Relaxed structures from a DFT study of the I2 stacking fault on (0001) in a random wurtzite Al0.667Sc0.333N alloy

They can include metastable forms and reference structures, such as a clean host or a free molecule. Learned potentials proposed many of the starting structures, and made any amorphous part.

The alloy (Al48N72Sc24), relaxed in r2SCAN:
144
Lattice="9.7953 -5.6553 0 0 11.3107 0 0 1.8851 15.2233" pbc="T T T"
Sc 8.224 -4.648 0.034
Sc 6.566 3.622 0.06
Al 6.544 -1.829 0.25
Al 9.791 -1.784 0.244
Al 1.708 0.947 0.231
Al 8.174 0.894 0.248
Al 1.55 6.668 0.242
Sc 4.846 6.718 0.158
Al 3.293 9.431 0.209
Al 4.944 0.822 0.291
Sc 3.149 3.71 0.299
Al 0.03 9.332 0.252
N 6.575 -1.842 2.146
N 9.767 -1.681 2.144
N 1.745 1.022 2.085
N 6.516 3.55 2.111
N 8.055 6.7 2.069
N 0.01 9.234 2.139
N 3.445 9.339 2.081
N 8.162 0.916 2.153
N 1.639 6.617 2.152
N 4.94 0.871 2.292
N 4.904 6.768 2.304
N 3.109 3.729 2.432
Sc 8.14 4.705 2.636
Sc 1.72 10.337 2.602
Al 4.954 -1.062 2.748
Al 8.141 -0.903 2.74
Al 9.779 1.791 2.738
Sc 0.012 1.973 2.69
Sc 4.937 4.718 2.704
Al 3.224 7.579 2.75
Al 6.566 7.647 2.745
Al 3.266 1.816 2.793
Al 6.603 1.813 2.791
Al 1.523 4.811 2.809
N 4.916 -1.224 4.644
N 9.758 1.753 4.609
N 3.061 7.618 4.63
N 6.726 7.641 4.632
N 8.117 -0.948 4.664
N 3.147 1.739 4.683
N 6.722 1.934 4.726
N 1.418 4.817 4.735
N 8.118 4.848 4.685
N 1.732 10.423 4.691
N 0.004 1.892 4.76
N 5.048 4.705 4.758
Sc 4.943 0.816 5.115
Sc 3.211 3.765 5.057
Sc 9.793 3.751 5.21
Sc 4.919 6.751 5.168
Al 6.582 -1.918 5.274
Al 9.696 -1.902 5.274
Al 1.563 0.902 5.293
Al 8.25 0.865 5.268
Al 6.639 3.814 5.256
Al 8.183 6.648 5.299
Al 1.549 6.661 5.257
Al 3.225 9.411 5.277
N 3.287 3.78 7.108
N 6.699 3.863 7.127
N 9.663 -2.021 7.159
N 6.538 -1.913 7.189
N 4.941 0.751 7.171
N 8.373 0.792 7.19
N 1.46 0.851 7.192
N 8.124 6.608 7.222
N 1.62 6.797 7.154
N 3.203 9.455 7.196
N 9.753 3.777 7.279
N 4.881 6.857 7.281
Al 4.88 -1.056 7.715
Sc 3.245 1.833 7.711
Sc 6.631 1.877 7.658
Sc 1.587 4.747 7.653
Sc 4.958 4.806 7.726
Al 9.728 -3.817 7.792
Al 8.159 -1.056 7.757
Al 8.194 4.772 7.809
Al 0.017 7.596 7.805
Al 3.197 7.632 7.802
Al 6.573 7.574 7.841
Al 1.557 10.347 7.779
N 4.843 -1.053 9.615
N 8.165 -1.145 9.671
N 0.031 1.863 9.749
N 9.736 2.021 9.726
N 8.135 4.771 9.74
N 3.066 7.482 9.737
N 1.485 10.354 9.694
N 3.307 2.023 9.829
N 6.572 2.037 9.751
N 1.767 4.65 9.764
N 6.663 7.444 9.792
N 4.942 4.763 9.881
Sc 3.227 -0.001 10.342
Sc 6.504 -0.022 10.257
Al 1.636 2.836 10.337
Al 8.164 2.944 10.324
Sc 0.01 5.635 10.267
Al 9.737 5.657 10.321
Al 1.536 8.55 10.319
Al 8.213 -2.908 10.386
Al 4.963 2.878 10.365
Al 3.287 5.645 10.352
Al 6.568 5.637 10.426
Sc 4.861 8.37 10.387
N 8.193 2.971 12.241
N 9.668 5.632 12.241
N 1.601 8.705 12.242
N 6.414 -0.093 12.318
N 9.764 -0.084 12.319
N 5.069 2.705 12.279
N 1.519 2.865 12.253
N 3.392 5.741 12.294
N 8.149 -2.84 12.407
N 3.356 -0.017 12.425
N 6.526 5.646 12.442
N 4.864 8.478 12.537
Sc 3.34 3.726 12.848
Al 6.496 -1.87 12.925
Sc 8.101 0.972 12.906
Al 6.571 3.7 12.897
Al 0.021 3.793 12.917
Al 9.75 3.839 12.886
Al 8.17 6.568 12.912
Sc 1.632 6.699 12.866
Sc 1.574 0.927 12.968
Al 4.933 0.902 12.959
Al 4.912 6.605 12.984
Al 3.215 9.478 12.954
N 6.535 -1.693 14.786
N 6.54 3.493 14.798
N 9.742 3.758 14.83
N 8.335 6.511 14.812
N 3.055 9.527 14.832
N 4.912 0.908 14.884
N 3.363 3.592 14.921
N 0.228 3.915 14.85
N 4.842 6.583 14.899
N 1.516 6.74 14.917
N 8.166 0.943 14.965
N 1.631 0.94 15.074

The alloy (Al48N72Sc24), relaxed in r2SCAN:
144
Lattice="9.7953 -5.6553 0 0 11.3107 0 1.6326 -0.9426 15.225" pbc="T T T"
Sc 8.23 -4.648 0.044
Sc 6.565 3.627 0.053
Al 3.294 -1.879 0.204
Al 6.546 -1.829 0.243
Al 9.794 -1.787 0.239
Al 1.708 0.942 0.236
Al 8.17 0.892 0.237
Al 1.548 6.669 0.233
Sc 4.848 6.72 0.175
Al 0.027 9.336 0.244
Al 4.942 0.818 0.294
Sc 3.148 3.716 0.296
N 8.062 -4.616 2.085
N 3.451 -1.974 2.072
N 6.578 -1.845 2.14
N 9.765 -1.687 2.139
N 8.164 0.916 2.14
N 1.741 1.015 2.092
N 6.513 3.557 2.101
N 9.804 3.584 2.125
N 1.64 6.617 2.145
N 4.941 0.871 2.289
N 4.908 6.752 2.34
N 3.099 3.726 2.433
Sc 1.722 -0.984 2.604
Sc 8.14 4.695 2.649
Sc 9.811 -3.682 2.704
Al 4.958 -1.063 2.742
Al 8.142 -0.902 2.735
Al 9.78 1.799 2.724
Sc 4.931 4.693 2.731
Al 3.22 7.583 2.747
Al 6.574 -3.66 2.754
Al 3.263 1.815 2.794
Al 6.608 1.819 2.772
Al 1.515 4.812 2.809
N 6.733 -3.66 4.648
N 4.927 -1.214 4.631
N 9.763 1.774 4.588
N 3.058 7.636 4.623
N 1.742 -0.899 4.69
N 8.115 -0.936 4.658
N 3.15 1.734 4.686
N 6.734 1.947 4.689
N 1.396 4.824 4.736
N 8.115 4.824 4.704
N 9.799 -3.768 4.781
N 5.03 4.663 4.805
Sc 4.972 0.831 5.087
Sc 3.169 3.753 5.087
Sc 4.907 6.738 5.112
Al 8.251 0.893 5.241
Sc 9.811 3.751 5.243
Al 1.546 6.676 5.242
Al 8.177 -4.685 5.295
Al 6.582 -1.898 5.279
Al 9.674 -1.9 5.293
Al 1.571 0.886 5.287
Al 6.642 3.788 5.297
Al 3.253 9.427 5.288
N 4.997 0.781 7.127
N 8.389 0.843 7.136
N 1.626 6.832 7.126
N 9.61 -2.03 7.194
N 6.546 -1.878 7.204
N 3.269 -1.818 7.221
N 1.473 0.819 7.177
N 3.178 3.753 7.152
N 6.698 3.827 7.195
N 8.101 6.561 7.21
N 4.849 6.826 7.19
N 9.808 3.776 7.325
Al 9.719 -3.877 7.734
Al 6.522 -3.745 7.722
Sc 3.273 1.773 7.678
Sc 1.501 4.807 7.675
Sc 4.885 4.776 7.671
Al 4.931 -0.975 7.779
Al 8.153 -0.951 7.765
Sc 6.654 1.842 7.759
Al 9.825 1.934 7.822
Al 3.214 7.648 7.758
Al 1.619 10.344 7.83
Al 8.232 4.726 7.851
N 6.494 7.481 9.617
N 9.809 -3.968 9.661
N 4.943 -0.821 9.718
N 8.171 -0.777 9.672
N 9.75 1.932 9.745
N 3.094 7.534 9.675
N 1.676 -0.962 9.771
N 3.433 1.799 9.786
N 8.279 4.627 9.81
N 4.713 4.655 9.819
N 1.545 4.857 9.787
N 6.578 1.925 9.895
Sc 8.163 -2.827 10.245
Al 3.29 -0.012 10.334
Al 6.578 0.036 10.341
Al 9.758 0.113 10.332
Sc 1.672 2.8 10.255
Al 3.158 5.732 10.329
Al 1.559 8.482 10.324
Sc 4.849 8.49 10.31
Al 4.935 2.814 10.381
Al 8.19 2.816 10.438
Sc 6.501 5.586 10.412
Al 9.848 5.584 10.386
N 3.173 0.014 12.249
N 9.796 0.136 12.246
N 1.489 8.455 12.239
N 8.061 -2.918 12.314
N 6.688 -0.135 12.252
N 1.623 2.73 12.312
N 5.031 2.9 12.327
N 3.225 5.895 12.254
N 4.991 -2.843 12.401
N 9.788 5.644 12.406
N 8.152 2.82 12.45
N 6.501 5.659 12.551
Al 8.138 -4.693 12.932
Al 6.568 -1.933 12.948
Sc 9.754 -1.867 12.902
Sc 4.973 0.892 12.867
Al 8.184 0.868 12.896
Al 1.669 0.954 12.912
Al 9.798 3.744 12.913
Sc 3.272 3.878 12.856
Al 1.569 6.664 12.883
Al 6.543 3.785 12.994
Al 4.846 6.656 12.955
Sc 3.205 9.391 12.964
N 8.171 -4.525 14.794
N 8.162 0.665 14.796
N 11.368 0.931 14.825
N 1.866 1.082 14.847
N 9.966 3.689 14.81
N 4.69 6.701 14.833
N 6.545 -1.922 14.876
N 4.995 0.763 14.936
N 6.474 3.764 14.908
N 3.146 3.913 14.91
N 9.801 -1.888 14.959
N 3.265 9.421 15.069

The alloy (Al48N72Sc24), relaxed in r2SCAN:
144
Lattice="9.7953 -5.6553 0 0 11.3107 0 -1.6326 -0.9426 15.2348" pbc="T T T"
Sc 8.234 -4.642 0.031
Sc 6.561 3.622 0.038
Al 3.291 -1.88 0.204
Al 6.544 -1.834 0.24
Al 1.711 0.945 0.229
Al 8.172 0.886 0.237
Al -0.001 3.871 0.239
Al 1.544 6.671 0.234
Sc 4.84 6.72 0.17
Al 0.028 9.336 0.242
Al 4.943 0.811 0.286
Sc 3.138 3.711 0.277
N 8.064 -4.611 2.072
N 3.449 -1.975 2.074
N 6.575 -1.845 2.135
N 8.164 0.913 2.141
N 1.741 1.017 2.082
N 6.516 3.552 2.09
N -0.031 3.972 2.136
N 1.639 6.617 2.147
N 0.013 9.239 2.124
N 4.936 0.869 2.276
N 4.907 6.755 2.336
N 3.096 3.73 2.398
Sc 1.721 -0.978 2.6
Sc 8.141 4.698 2.634
Al 6.576 -3.661 2.747
Al 4.957 -1.06 2.741
Al 8.139 -0.904 2.731
Sc 0.016 1.977 2.696
Sc 4.925 4.688 2.703
Al -0.016 7.455 2.727
Al 3.263 1.83 2.775
Al 6.6 1.814 2.764
Al 1.523 4.807 2.803
Al 3.219 7.579 2.752
N 6.74 -3.664 4.641
N 4.927 -1.209 4.634
N -0.037 7.429 4.597
N 3.057 7.625 4.634
N 1.746 -0.888 4.687
N 8.109 -0.94 4.651
N 3.148 1.766 4.656
N 6.716 1.939 4.682
N 1.409 4.815 4.73
N 8.129 4.832 4.694
N 0.009 1.9 4.768
N 5.038 4.655 4.768
Sc 4.941 0.841 5.095
Sc 3.19 3.766 5.127
Sc 4.923 6.721 5.099
Al 8.234 0.887 5.227
Al 1.54 6.658 5.248
Sc 0.022 9.413 5.245
Al 8.196 -4.674 5.293
Al 3.253 -1.887 5.276
Al 6.579 -1.907 5.282
Al 1.585 0.91 5.267
Al -0.122 3.766 5.28
Al 6.648 3.789 5.267
N 4.927 0.802 7.141
N 8.348 0.831 7.118
N 1.494 0.857 7.145
N 1.609 6.798 7.141
N 8.148 -4.726 7.216
N 6.529 -1.898 7.219
N 3.261 -1.836 7.203
N -0.201 3.65 7.177
N 3.228 3.795 7.213
N 6.726 3.829 7.151
N 4.888 6.806 7.175
N 0.027 9.438 7.343
Al 6.55 -3.778 7.748
Al -0.028 1.825 7.735
Sc 6.615 1.849 7.725
Sc 1.487 4.765 7.724
Sc 4.972 4.78 7.739
Al 3.234 7.615 7.696
Al 4.909 -0.972 7.762
Al 8.121 -0.951 7.771
Al 1.638 -0.923 7.795
Sc 3.238 1.82 7.786
Al 8.228 4.747 7.836
Al -0.01 7.567 7.789
N 3.192 7.468 9.6
N 6.553 -3.965 9.666
N 1.699 -0.788 9.727
N 4.923 -0.811 9.68
N 8.076 -0.798 9.696
N 0.16 1.81 9.673
N -0.181 7.52 9.693
N 6.483 1.936 9.836
N 1.41 4.647 9.844
N 8.204 4.707 9.78
N 3.305 1.919 9.921
N 5.015 4.625 9.907
Sc 4.881 -2.857 10.243
Sc 8.209 -2.85 10.222
Al 0.033 0.017 10.308
Al 6.505 0.093 10.332
Al -0.133 5.729 10.341
Sc 1.572 8.51 10.302
Al 3.337 0.027 10.355
Al 1.651 2.803 10.376
Al 8.09 2.838 10.351
Sc 3.212 5.577 10.427
Al 6.588 5.59 10.419
Al 4.918 2.809 10.483
N -0.079 0.041 12.225
N 4.79 -2.937 12.31
N 8.162 -2.919 12.281
N 3.444 -0.15 12.261
N 6.55 0.111 12.251
N 8.032 2.809 12.268
N 1.756 2.89 12.323
N -0.055 5.889 12.258
N 6.534 5.65 12.434
N 1.72 8.468 12.394
N 4.884 2.805 12.498
N 3.222 5.653 12.564
Al 8.211 -4.69 12.909
Al 3.304 -1.946 12.95
Sc 6.487 -1.887 12.901
Sc 1.728 0.884 12.864
Al 4.935 0.851 12.911
Al 8.1 1.009 12.899
Al 6.534 3.744 12.933
Sc 0.004 3.878 12.862
Al 4.866 6.605 12.941
Al 3.27 3.777 13.006
Al 1.569 6.659 12.957
Sc -0.053 9.414 12.966
N 4.9 -4.529 14.801
N 4.902 0.653 14.807
N 8.099 0.932 14.837
N -1.388 1.091 14.843
N 6.7 3.692 14.83
N 1.416 6.704 14.836
N 3.277 -1.931 14.878
N 1.734 0.755 14.931
N 3.2 3.763 14.919
N -0.126 3.92 14.912
N 6.535 -1.895 14.961
N 0.001 9.425 15.071

The alloy (Al48N72Sc24), relaxed in r2SCAN:
144
Lattice="9.7953 -5.6553 0 0 11.3107 0 1.6326 0.9426 15.2424" pbc="T T T"
Sc 8.205 -4.647 0.068
Sc 6.543 3.642 0.088
Al 6.532 -1.842 0.235
Al 8.161 0.884 0.236
Al 1.703 0.954 0.236
Al 9.818 3.681 0.224
Al 1.565 6.664 0.229
Al 3.299 9.422 0.22
Al 9.788 -1.792 0.252
Al 4.939 0.829 0.278
Sc 3.167 3.744 0.312
Sc 4.849 6.717 0.267
N 6.569 -1.851 2.145
N 8.157 0.911 2.144
N 1.73 1.019 2.092
N 6.497 3.561 2.124
N 9.799 3.583 2.115
N 8.045 6.698 2.099
N 3.453 9.326 2.091
N 9.765 -1.683 2.151
N 1.652 6.618 2.154
N 4.935 0.866 2.281
N 3.111 3.739 2.448
N 4.907 6.747 2.402
Sc 8.142 4.694 2.65
Sc 1.716 10.329 2.594
Sc 9.806 -3.677 2.71
Al 8.138 -0.905 2.743
Al 9.779 1.797 2.717
Al 4.955 -1.061 2.757
Al 3.26 1.816 2.779
Al 6.598 1.807 2.772
Sc 4.933 4.698 2.795
Al 1.518 4.813 2.82
Al 3.22 7.58 2.791
Al 6.568 7.655 2.791
N 9.764 1.769 4.587
N 4.92 -1.212 4.659
N 8.117 -0.942 4.675
N 3.135 1.733 4.66
N 6.721 1.933 4.685
N 1.403 4.82 4.75
N 8.119 4.83 4.694
N 3.067 7.628 4.671
N 6.726 7.656 4.68
N 1.732 10.411 4.691
N 9.795 -3.752 4.784
N 5.036 4.674 4.854
Sc 4.943 0.84 5.104
Sc 3.172 3.738 5.097
Al 8.247 0.892 5.242
Sc 9.804 3.746 5.245
Sc 4.921 6.741 5.192
Al 6.582 -1.891 5.309
Al 9.685 -1.894 5.318
Al 1.565 0.893 5.284
Al 6.657 3.775 5.28
Al 8.186 6.632 5.3
Al 1.541 6.666 5.261
Al 3.234 9.431 5.307
N 4.934 0.796 7.14
N 8.381 0.845 7.134
N 3.225 3.73 7.145
N 6.733 3.795 7.15
N 1.628 6.816 7.144
N 9.642 -2.011 7.239
N 6.55 -1.866 7.246
N 1.448 0.829 7.166
N 8.123 6.566 7.199
N 9.778 3.764 7.326
N 4.904 6.807 7.313
N 3.231 9.485 7.251
Sc 3.211 1.777 7.749
Sc 6.627 1.829 7.731
Sc 4.953 4.711 7.657
Sc 1.579 4.79 7.689
Al 9.714 -3.864 7.768
Al 4.898 -0.97 7.758
Al 8.174 -0.934 7.776
Al 9.818 1.923 7.826
Al 8.206 4.739 7.833
Al 3.222 7.631 7.765
Al 6.603 7.577 7.787
Al 1.55 10.365 7.821
N 4.879 -0.802 9.635
N 3.136 7.504 9.64
N 9.787 -3.928 9.67
N 8.208 -0.745 9.663
N 9.754 1.923 9.741
N 6.72 7.502 9.667
N 1.466 10.438 9.73
N 6.527 1.926 9.824
N 4.927 4.526 9.783
N 8.145 4.703 9.753
N 1.757 4.795 9.775
N 3.225 1.845 9.851
Sc 9.822 -1.926 10.245
Sc 4.932 6.574 10.192
Sc 6.558 -1.822 10.266
Al 1.572 0.931 10.348
Al 4.909 0.967 10.321
Al 8.141 1.024 10.335
Al 3.274 3.725 10.322
Al 9.742 3.783 10.324
Al 8.213 6.541 10.339
Al 1.583 6.652 10.292
Sc 3.2 9.454 10.258
Al 6.579 3.768 10.354
N 4.986 0.819 12.233
N 8.036 0.996 12.243
N 3.187 3.709 12.246
N 1.568 6.747 12.193
N 9.782 -2.028 12.344
N 1.516 0.985 12.277
N 9.783 3.776 12.285
N 6.692 3.884 12.296
N 8.192 6.605 12.314
N 5.047 6.686 12.316
N 6.53 -1.879 12.382
N 3.238 9.308 12.359
Sc 3.253 5.727 12.842
Al 8.135 -2.834 12.886
Al 6.539 -0.024 12.919
Sc 9.747 -0.005 12.883
Al 1.64 2.823 12.884
Sc 4.978 2.798 12.857
Al 8.179 2.801 12.868
Al 9.794 5.638 12.862
Al 6.586 5.715 12.885
Al 1.584 8.498 12.904
Al 4.898 8.501 12.922
Sc 3.238 -0.024 12.952
N 8.131 -2.662 14.783
N 8.166 2.58 14.799
N 9.946 5.569 14.796
N 6.478 5.686 14.846
N 4.734 8.575 14.835
N 6.534 -0.029 14.868
N 11.371 2.799 14.852
N 1.836 2.956 14.857
N 3.145 5.782 14.922
N 9.791 -0.014 14.967
N 4.989 2.681 14.953
N 3.279 -0.003 15.086

The alloy (Al48N72Sc24), relaxed in r2SCAN:
144
Lattice="9.7953 -5.6553 0 0 11.3107 0 -1.6326 0.9426 15.2402" pbc="T T T"
Sc 8.191 -4.645 0.078
Sc 6.533 3.653 0.08
Al 3.296 -1.884 0.207
Al 6.532 -1.826 0.246
Al 1.695 0.941 0.232
Al 8.168 0.895 0.234
Al 1.566 6.663 0.225
Al 0.031 9.336 0.231
Al 4.94 0.831 0.286
Sc 3.149 3.731 0.324
Al -0.013 3.863 0.252
Sc 4.834 6.732 0.264
N 8.045 -4.61 2.108
N 3.454 -1.986 2.078
N 8.163 0.914 2.144
N 1.728 1.01 2.091
N 6.498 3.56 2.115
N 1.655 6.617 2.148
N 0.014 9.237 2.121
N 6.572 -1.841 2.153
N -0.033 3.972 2.152
N 4.936 0.867 2.285
N 4.906 6.754 2.402
N 3.105 3.734 2.457
Sc 1.72 -0.985 2.607
Sc 8.146 4.692 2.641
Sc 0.011 1.977 2.713
Al -0.012 7.452 2.72
Al 6.57 -3.649 2.791
Al 4.954 -1.059 2.757
Al 8.14 -0.902 2.751
Al 3.256 1.811 2.781
Al 6.6 1.808 2.769
Sc 4.932 4.698 2.778
Al 1.514 4.813 2.821
Al 3.217 7.584 2.787
N -0.029 7.422 4.59
N 6.73 -3.65 4.681
N 4.919 -1.21 4.658
N 1.73 -0.899 4.702
N 8.118 -0.942 4.687
N 3.132 1.731 4.663
N 6.724 1.931 4.681
N 1.399 4.822 4.748
N 8.119 4.831 4.687
N 3.06 7.637 4.66
N -0.002 1.905 4.791
N 5.039 4.671 4.833
Sc 4.942 0.843 5.103
Sc 3.172 3.743 5.082
Al 8.248 0.893 5.245
Sc 4.916 6.743 5.16
Sc 0.003 9.399 5.245
Al 8.184 -4.681 5.302
Al 6.578 -1.89 5.315
Al 1.561 0.895 5.291
Al -0.108 3.761 5.33
Al 6.656 3.774 5.271
Al 1.546 6.667 5.261
Al 3.237 9.432 5.31
N 4.926 0.807 7.141
N 8.384 0.846 7.138
N 3.226 3.75 7.127
N 6.731 3.791 7.139
N 1.647 6.815 7.142
N 3.237 -1.819 7.25
N 1.446 0.831 7.174
N 8.118 6.558 7.208
N 6.541 -1.864 7.259
N -0.148 3.642 7.262
N 4.895 6.815 7.26
N -0.023 9.407 7.327
Sc 4.959 4.732 7.634
Sc 3.204 1.805 7.739
Sc 6.623 1.829 7.733
Sc 1.592 4.795 7.702
Al 6.577 -3.747 7.771
Al 4.89 -0.951 7.772
Al 8.169 -0.932 7.775
Al -0.087 1.78 7.783
Al 8.197 4.724 7.841
Al 0.043 7.563 7.823
Al 3.24 7.639 7.764
Al 1.551 10.355 7.804
N 6.67 -3.843 9.646
N 3.175 7.526 9.644
N 4.872 -0.763 9.662
N 8.19 -0.748 9.659
N -0.021 1.704 9.699
N 4.949 4.546 9.738
N 0.011 7.537 9.734
N 1.461 10.413 9.697
N 3.19 1.915 9.836
N 6.519 1.904 9.828
N 8.13 4.668 9.772
N 1.778 4.793 9.802
Sc 6.546 -1.856 10.228
Sc 0.019 3.737 10.213
Sc 3.202 -1.825 10.276
Al 1.592 0.893 10.316
Al 4.849 1.025 10.331
Al 8.166 1.03 10.312
Al 3.326 3.783 10.349
Al 8.169 6.527 10.319
Al 1.659 6.638 10.324
Sc 4.91 6.551 10.271
Al -0.05 9.393 10.296
Al 6.542 3.734 10.368
N 1.703 0.802 12.229
N 4.757 1.002 12.245
N 8.131 1.071 12.21
N 1.792 6.692 12.248
N -0.02 9.284 12.229
N 6.522 -2.01 12.341
N -0.065 3.694 12.299
N 6.538 3.777 12.318
N 3.426 3.892 12.301
N 8.063 6.63 12.26
N 3.265 -1.88 12.389
N 4.933 6.617 12.444
Al 4.873 -2.814 12.917
Al 8.162 -2.845 12.891
Al 3.269 -0.024 12.919
Sc 6.482 0.011 12.885
Sc 1.73 2.777 12.873
Al 4.919 2.807 12.87
Al 8.14 2.835 12.888
Al 6.544 5.64 12.894
Sc 0.014 5.719 12.851
Al 3.309 5.72 12.904
Al 1.626 8.501 12.88
Sc -0.03 11.246 12.921
N 4.859 -2.639 14.808
N 4.902 2.588 14.802
N 8.122 2.806 14.837
N 6.689 5.569 14.825
N 1.453 8.58 14.794
N 3.268 -0.021 14.867
N -1.442 2.949 14.867
N 3.177 5.693 14.862
N -0.123 5.782 14.925
N 6.526 -0.003 14.966
N 1.722 2.67 14.963
N 0.012 11.3 15.061

The alloy (Al48N72Sc24), relaxed in r2SCAN:
144
Lattice="9.7953 -5.6553 0 0 11.3107 0 0 -1.8851 15.2438" pbc="T T T"
Sc 8.202 -4.641 0.071
Sc 6.542 3.659 0.088
Al 3.289 -1.882 0.215
Al 6.536 -1.832 0.242
Al 9.792 -1.791 0.249
Al 8.169 0.889 0.231
Al 1.691 0.955 0.228
Al 1.572 6.665 0.224
Sc 4.854 6.747 0.245
Al 0.023 9.342 0.231
Al 4.938 0.831 0.287
Sc 3.177 3.758 0.331
N 8.043 -4.607 2.103
N 3.445 -1.983 2.088
N 8.163 0.912 2.14
N 1.718 1.02 2.087
N 6.497 3.569 2.123
N 1.656 6.618 2.149
N 0.005 9.242 2.12
N 6.57 -1.848 2.151
N 9.767 -1.685 2.152
N 4.934 0.866 2.283
N 4.908 6.76 2.386
N 3.114 3.743 2.461
Sc 1.714 -0.978 2.606
Al 8.14 -0.904 2.745
Al 9.782 1.798 2.714
Sc 0.007 1.98 2.723
Sc 8.144 4.698 2.652
Al 6.567 -3.65 2.796
Al 4.951 -1.06 2.756
Al 3.255 1.814 2.771
Al 6.599 1.808 2.762
Sc 4.937 4.712 2.79
Al 1.518 4.814 2.823
Al 3.22 7.584 2.789
N 3.131 1.725 4.649
N 9.767 1.766 4.582
N 6.725 -3.653 4.685
N 4.917 -1.21 4.661
N 1.73 -0.901 4.707
N 8.115 -0.943 4.682
N 6.725 1.93 4.669
N 8.122 4.831 4.695
N 3.066 7.631 4.668
N 9.793 -3.754 4.799
N 5.04 4.678 4.845
N 1.403 4.818 4.755
Sc 4.943 0.847 5.1
Sc 3.177 3.731 5.08
Al 8.248 0.896 5.239
Sc 4.917 6.744 5.191
Sc 0.006 9.394 5.249
Al 8.181 -4.68 5.309
Al 3.236 -1.881 5.316
Al 6.575 -1.89 5.317
Al 9.683 -1.894 5.326
Al 1.567 0.895 5.297
Al 6.657 3.766 5.266
Al 1.542 6.666 5.261
N 4.937 0.813 7.136
N 8.388 0.851 7.129
N 3.237 3.717 7.124
N 6.735 3.775 7.129
N 1.634 6.811 7.142
N 8.114 -4.75 7.211
N 1.453 0.834 7.182
N 9.639 -2.011 7.251
N 6.536 -1.864 7.262
N 3.235 -1.828 7.267
N 9.778 3.749 7.329
N 4.895 6.808 7.301
Sc 4.965 4.708 7.631
Sc 1.599 4.778 7.668
Al 9.708 -3.866 7.777
Al 6.584 -3.742 7.799
Al 1.547 -0.952 7.812
Al 4.888 -0.942 7.767
Al 8.166 -0.925 7.763
Sc 3.22 1.785 7.777
Sc 6.64 1.823 7.751
Al 8.195 4.717 7.822
Al 0.038 7.564 7.844
Al 3.22 7.622 7.775
N 4.856 -0.733 9.65
N 8.182 -0.731 9.637
N 9.771 -3.927 9.686
N 6.684 -3.823 9.684
N 1.461 -0.889 9.711
N 4.963 4.518 9.732
N 8.124 4.664 9.728
N 1.793 4.752 9.744
N 3.125 7.487 9.655
N 6.577 1.911 9.85
N 9.794 1.895 9.774
N 3.23 1.873 9.893
Sc 3.207 -1.855 10.229
Sc 6.522 -1.806 10.217
Sc 0.011 3.775 10.187
Sc 4.897 6.541 10.223
Al 8.191 -4.816 10.303
Al 1.568 0.909 10.324
Al 3.335 3.757 10.339
Al 9.727 3.78 10.305
Al 1.61 6.57 10.329
Al 4.937 1.038 10.373
Al 8.184 1.005 10.377
Al 6.565 3.738 10.373
N 8.149 -4.859 12.23
N 1.533 0.877 12.23
N 9.685 3.81 12.248
N 3.33 -1.992 12.324
N 6.385 -1.828 12.311
N 9.727 -1.77 12.266
N 8.169 0.947 12.316
N 5.05 1.059 12.312
N 6.567 3.789 12.342
N 3.422 3.857 12.271
N 1.606 6.462 12.25
N 4.892 6.603 12.356
Al 9.782 -5.666 12.849
Al 4.895 -2.862 12.944
Sc 8.097 -2.86 12.89
Sc 3.33 -0.014 12.894
Al 6.545 -0.02 12.891
Al 9.763 0.006 12.903
Al 8.169 2.82 12.869
Sc 1.638 2.889 12.851
Al 4.954 2.902 12.887
Al 3.261 5.672 12.877
Al 6.511 5.664 12.856
Sc 1.586 8.43 12.94
N 6.518 -5.464 14.755
N 6.534 -0.232 14.821
N 0.19 0.131 14.832
N 8.318 2.749 14.802
N 4.843 2.885 14.845
N 3.092 5.757 14.797
N 4.9 -2.86 14.891
N 9.754 -0.017 14.85
N 1.526 2.951 14.931
N 8.162 -2.84 14.974
N 3.353 -0.132 14.984
N 1.637 8.48 15.078
